Relaxed structures: P63mc CdBr2(0001) [4H polytype] on P4/nmm PrSF(001)

6 cells of CdBr2(0001) on 5 of PrSF(001), with [11-20] along [100]; the film is strained by −0.4% and −4.2% in the plane and +2.7% along its normal. The learned potential PET-MAD placed the film on the substrate, for up to three pairs of terminations. DFT then relaxed up to 6 Å on each side of the interface, with the rest of the substrate held and the rest of the film rigid, and the same atoms of each slab alone.

The interface (48 Br, 24 Cd, 30 F, 30 Pr and 30 S atoms), relaxed in r2SCAN+rVV10:
162
Lattice="3.9719 0 0 0 19.8597 0 0 0 60.48" pbc="T T F"
S 1.99 0 7.821
S 1.99 3.972 7.821
S 1.99 7.944 7.821
S 1.99 11.915 7.821
S 1.99 15.887 7.821
Pr 0.005 1.98 8.751
Pr 0.005 5.952 8.751
Pr 0.005 9.924 8.751
Pr 0.005 13.896 8.751
Pr 0.005 17.868 8.751
F 1.989 1.982 10.394
F 0.006 3.967 10.396
F 1.989 5.954 10.394
F 0.006 7.939 10.396
F 1.989 9.926 10.394
F 0.006 11.911 10.396
F 1.989 13.898 10.394
F 0.006 15.883 10.396
F 1.989 17.87 10.394
F 0.006 19.855 10.396
Pr 1.987 -0.002 12.021
Pr 1.987 3.97 12.021
Pr 1.987 7.942 12.021
Pr 1.987 11.914 12.021
Pr 1.987 15.886 12.021
S 0 1.986 12.89
S 0 5.958 12.89
S 0 9.93 12.89
S 0 13.902 12.89
S 0 17.874 12.89
S 1.986 0 14.963
S 1.986 3.972 14.963
S 1.986 7.944 14.963
S 1.986 11.916 14.963
S 1.986 15.888 14.963
Pr 0 1.986 15.809
Pr 0 5.958 15.809
Pr 0 9.93 15.809
Pr 0 13.902 15.809
Pr 0 17.874 15.809
F 0 0 17.391
F 1.986 1.986 17.391
F 0 3.972 17.391
F 1.986 5.958 17.391
F 0 7.944 17.391
F 1.986 9.93 17.391
F 0 11.916 17.391
F 1.986 13.902 17.391
F 0 15.888 17.391
F 1.986 17.874 17.391
Pr 1.986 0 18.972
Pr 1.986 3.972 18.972
Pr 1.986 7.944 18.972
Pr 1.986 11.916 18.972
Pr 1.986 15.888 18.972
S 0 1.986 19.818
S 0 5.958 19.818
S 0 9.93 19.818
S 0 13.902 19.818
S 0 17.874 19.818
S 1.986 0 21.892
S 1.986 3.972 21.892
S 1.986 7.944 21.892
S 1.986 11.916 21.892
S 1.986 15.888 21.892
Pr 3.971 1.988 22.738
Pr 0 5.958 22.74
Pr 0.001 9.928 22.739
Pr 3.97 13.901 22.738
Pr 0.002 17.875 22.737
F 0.001 0.001 24.318
F 1.982 1.987 24.317
F 3.971 3.974 24.316
F 1.986 5.959 24.318
F 0.001 7.944 24.318
F 1.99 9.93 24.319
F 3.971 11.914 24.321
F 1.98 13.902 24.32
F 0 15.888 24.323
F 1.992 17.873 24.319
Pr 1.987 0.004 25.897
Pr 1.984 3.975 25.903
Pr 1.988 7.942 25.904
Pr 1.984 11.912 25.901
Pr 1.986 15.889 25.9
S 3.959 1.994 26.817
S 0 5.958 26.818
S 0.011 9.923 26.825
S 3.953 13.898 26.826
S 0.018 17.88 26.825
Br 2.896 4.237 29.94
Br 1.014 7.675 29.968
Br 0.99 0.89 30.118
Br 2.914 11.037 30.152
Br 0.987 14.294 30.305
Br 2.921 17.507 30.29
Cd 0.946 5.395 31.506
Cd 2.964 8.733 31.617
Cd 2.951 2.062 31.651
Cd 0.954 12.036 31.829
Cd 2.952 15.328 31.941
Cd 0.955 18.621 31.862
Br 2.955 6.459 33.141
Br 0.948 3.219 33.203
Br 0.957 9.73 33.296
Br 2.953 19.79 33.402
Br 2.953 13.062 33.478
Br 0.954 16.435 33.525
Br 0.962 0.9 36.538
Br 2.948 4.21 36.538
Br 0.962 7.52 36.538
Br 2.948 10.83 36.538
Br 0.962 14.14 36.538
Br 2.948 17.45 36.538
Cd 0.961 3.118 38.153
Cd 2.947 6.428 38.153
Cd 0.961 9.738 38.153
Cd 2.947 13.048 38.153
Cd 0.961 16.358 38.153
Cd 2.947 19.668 38.153
Br 2.948 2.021 39.772
Br 0.962 5.331 39.772
Br 2.948 8.641 39.772
Br 0.962 11.951 39.772
Br 2.948 15.261 39.772
Br 0.962 18.571 39.772
Br 0.948 0.927 43.017
Br 2.934 4.237 43.017
Br 0.948 7.548 43.017
Br 2.934 10.857 43.017
Br 0.948 14.167 43.017
Br 2.934 17.477 43.017
Cd 2.936 2.02 44.632
Cd 0.95 5.33 44.632
Cd 2.936 8.64 44.632
Cd 0.95 11.95 44.632
Cd 2.936 15.26 44.632
Cd 0.95 18.57 44.632
Br 0.949 3.117 46.252
Br 2.935 6.427 46.252
Br 0.949 9.737 46.252
Br 2.935 13.047 46.252
Br 0.949 16.357 46.252
Br 2.935 19.667 46.252
Br 0.95 0.82 49.438
Br 2.936 4.13 49.438
Br 0.95 7.44 49.438
Br 2.936 10.75 49.438
Br 0.95 14.06 49.438
Br 2.936 17.37 49.438
Cd 0.951 3.046 51.042
Cd 2.937 6.356 51.042
Cd 0.951 9.666 51.042
Cd 2.937 12.976 51.042
Cd 0.951 16.286 51.042
Cd 2.937 19.596 51.042
Br 2.936 1.954 52.658
Br 0.95 5.264 52.658
Br 2.936 8.574 52.658
Br 0.95 11.884 52.658
Br 2.936 15.194 52.658
Br 0.95 18.503 52.658

The strained slab of P63mc CdBr2(0001) [4H polytype] alone (48 Br and 24 Cd atoms), relaxed in r2SCAN+rVV10:
72
Lattice="3.9719 0 0 0 19.8597 0 0 0 35.84" pbc="T T F"
Br 0.961 0.983 6.66
Br 2.947 4.293 6.66
Br 0.961 7.603 6.66
Br 2.947 10.913 6.66
Br 0.961 14.223 6.66
Br 2.947 17.533 6.66
Cd 2.948 2.076 8.272
Cd 0.962 5.386 8.272
Cd 2.948 8.696 8.272
Cd 0.962 12.006 8.272
Cd 2.948 15.316 8.272
Cd 0.962 18.626 8.272
Br 0.963 3.166 9.877
Br 2.949 6.476 9.877
Br 0.963 9.785 9.877
Br 2.949 13.095 9.877
Br 0.963 16.405 9.877
Br 2.949 19.715 9.877
Br 0.964 0.913 13.061
Br 2.95 4.223 13.061
Br 0.964 7.533 13.061
Br 2.95 10.843 13.061
Br 0.964 14.153 13.061
Br 2.95 17.463 13.061
Cd 0.963 3.131 14.675
Cd 2.949 6.441 14.675
Cd 0.963 9.751 14.675
Cd 2.949 13.061 14.675
Cd 0.963 16.37 14.675
Cd 2.949 19.68 14.675
Br 2.95 2.034 16.294
Br 0.964 5.344 16.294
Br 2.95 8.653 16.294
Br 0.964 11.963 16.294
Br 2.95 15.273 16.294
Br 0.964 18.583 16.294
Br 0.95 0.94 19.539
Br 2.936 4.25 19.539
Br 0.95 7.56 19.539
Br 2.936 10.87 19.539
Br 0.95 14.18 19.539
Br 2.936 17.49 19.539
Cd 2.938 2.033 21.155
Cd 0.952 5.343 21.155
Cd 2.938 8.652 21.155
Cd 0.952 11.962 21.155
Cd 2.938 15.272 21.155
Cd 0.952 18.582 21.155
Br 0.951 3.13 22.774
Br 2.937 6.44 22.774
Br 0.951 9.75 22.774
Br 2.937 13.06 22.774
Br 0.951 16.37 22.774
Br 2.937 19.68 22.774
Br 0.952 0.833 25.96
Br 2.938 4.143 25.96
Br 0.952 7.453 25.96
Br 2.938 10.763 25.96
Br 0.952 14.073 25.96
Br 2.938 17.383 25.96
Cd 0.952 3.059 27.565
Cd 2.938 6.369 27.565
Cd 0.952 9.679 27.565
Cd 2.938 12.989 27.565
Cd 0.952 16.299 27.565
Cd 2.938 19.608 27.565
Br 2.938 1.967 29.18
Br 0.952 5.277 29.18
Br 2.938 8.586 29.18
Br 0.952 11.896 29.18
Br 2.938 15.206 29.18
Br 0.952 18.516 29.18
